Relaxed crystal structures

TaWMn4Al4Si8 (Cmmm), relaxed in r2SCAN:
{"group": "Cmmm", "cell": {"a": 4.383, "b": 23.739, "c": 4.383}, "sites": [["W", "2a", 0, 0, 0], ["Ta", "2c", 0.5, 0, 0.5], ["Si", "4i", 0, 0.4418, 0], ["Si", "4j", 0, 0.0582, 0.5], ["Si", "4i", 0, 0.114, 0], ["Si", "4j", 0, 0.3865, 0.5], ["Mn", "4i", 0, 0.3394, 0], ["Mn", "4j", 0, 0.1606, 0.5], ["Al", "4i", 0, 0.2186, 0], ["Al", "4j", 0, 0.2817, 0.5]]}

WMn3Al4Si4 (P4/nmm), relaxed in r2SCAN:
{"group": "P4/nmm", "origin": 2, "cell": {"a": 3.058, "c": 32.24}, "sites": [["W", "2c", 0.25, 0.25, 0.0613], ["Mn", "2c", 0.25, 0.25, 0.7986], ["Mn", "2c", 0.25, 0.25, 0.3113], ["Mn", "2c", 0.25, 0.25, 0.5549], ["Al", "2c", 0.25, 0.25, 0.8895], ["Al", "2c", 0.25, 0.25, 0.1587], ["Al", "2c", 0.25, 0.25, 0.6458], ["Al", "2c", 0.25, 0.25, 0.4022], ["Si", "2c", 0.25, 0.25, 0.9788], ["Si", "2c", 0.25, 0.25, 0.2359], ["Si", "2c", 0.25, 0.25, 0.7231], ["Si", "2c", 0.25, 0.25, 0.4795]]}

WMn3Al4Si4 (C2/m), relaxed in r2SCAN:
{"group": "C2/m", "cell": {"a": 8.673, "b": 8.672, "c": 8.077, "beta": 90.07}, "sites": [["W", "4i", 0.1252, 0, 0.2321], ["Mn", "4i", 0.6243, 0, 0.2215], ["Mn", "8j", 0.3748, 0.2492, 0.2239], ["Al", "4i", 0.1328, 0, 0.5912], ["Al", "4i", 0.6155, 0, 0.6036], ["Al", "8j", 0.3749, 0.2411, 0.5988], ["Si", "4i", 0.1303, 0, 0.9142], ["Si", "4i", 0.6202, 0, 0.9162], ["Si", "8j", 0.3748, 0.2453, 0.9168]]}

WMn3Al4Si4 (C2), relaxed in r2SCAN:
{"group": "C2", "cell": {"a": 4.6, "b": 7.932, "c": 8.568, "beta": 90.02}, "sites": [["W", "2a", 0, 0, 0], ["Al", "2a", 0, 0.334, 0], ["Si", "2a", 0, 0.6712, 0], ["Mn", "4c", 0.2459, 0.2504, 0.252], ["Al", "4c", 0.2456, 0.5873, 0.2565], ["Si", "4c", 0.2557, 0.9247, 0.254], ["Mn", "2b", 0, 0.4984, 0.5], ["Al", "2b", 0, 0.8337, 0.5], ["Si", "2b", 0, 0.1783, 0.5]]}

WMn3Al4Si4 (P4/mmm), relaxed in r2SCAN:
{"group": "P4/mmm", "cell": {"a": 3.089, "c": 16.183}, "sites": [["W", "1a", 0, 0, 0], ["Si", "2h", 0.5, 0.5, 0.0827], ["Si", "2g", 0, 0, 0.1645], ["Mn", "2h", 0.5, 0.5, 0.2319], ["Al", "2g", 0, 0, 0.3181], ["Al", "2h", 0.5, 0.5, 0.4141], ["Mn", "1b", 0, 0, 0.5]]}
